BeZn3HgTe5 (P1)

This crystal was modelled from BeCd4Te5 (I-4; itself a constructed crystal) by replacing Cd by Zn, then replacing 25% of the Zn by Hg in an ordered pattern.

The geometry is from HSE06 (VASP, 450 eV cutoff). Values from r2SCAN (VASP) and the machine-learned potential SevenNet-l3i5 follow a separate relaxation.

Computing times, on virtual CPUs of a shared Intel Xeon server
Method | k-points | One run
HSE06 (VASP) | 2×2×2 | 4.9 min on 6 CPUs
r2SCAN (VASP) | 5×5×5 | 5.8 min on 16 CPUs
OFR2 (VASP) | 5×5×5 | 4 min on 8 CPUs
HSEsol (VASP) | 3×3×3 | 8.7 min on 16 CPUs
SevenNet-l3i5 | n/a | under 1 s on 1 CPU
One run is the wall time to compute the 10-atom cell from scratch, at fixed geometry with those k-points, plus any analysis of its bands, orbitals and charges, which differs between methods. Semilocal runs correct the energies, forces and stresses of HSE06 (VASP) for a coarse k-mesh, and a single run's time leaves them out.

Spin-orbit coupling is left out of the properties listed below, though the crystal holds Hg and Te. The HSE06 k-mesh is coarse, which can put its gap about 0.1 eV off.

Property | Method and value
Band gap (eV) | HSE06 gives 2.05, r2SCAN gives 1.63
Formation energy (eV/atom) | HSE06 gives −0.510, r2SCAN gives −0.462, SevenNet-l3i5 gives −0.391
Volume per atom (Å³) | HSE06 gives 28.55, r2SCAN gives 28.43, SevenNet-l3i5 gives 29.50
Bulk modulus (GPa) | SevenNet-l3i5 gives 45
Harmonic-mean electron mass (m_e) | r2SCAN gives 0.122

In HSE06 the gap is direct; the valence edge is mainly Te p; the conduction edge is mainly Te s and Zn s. Local-orbital LDA in the program GPAW disagrees on the band gap, giving 0.97 eV.

At 0 K, SevenNet-l3i5 finds no imaginary vibration in a supercell of 80 atoms.

The crystal is triclinic, P1 (No. 1), with a = 6.123 Å, b = 7.468 Å, c = 7.498 Å, α = 80.1°, β = 65.9°, γ = 65.8°. Its sites are Be (0.996, 0.004, 0.002); Hg (0.794, 0.806, 0.604); Zn (0.398, 0.394, 0.809), (0.206, 0.197, 0.394), (0.605, 0.600, 0.191); Te (0.274, 0.487, 0.496), (0.044, 0.282, 0.097), (0.666, 0.906, 0.269), (0.403, 0.714, 0.917), (0.866, 0.111, 0.720).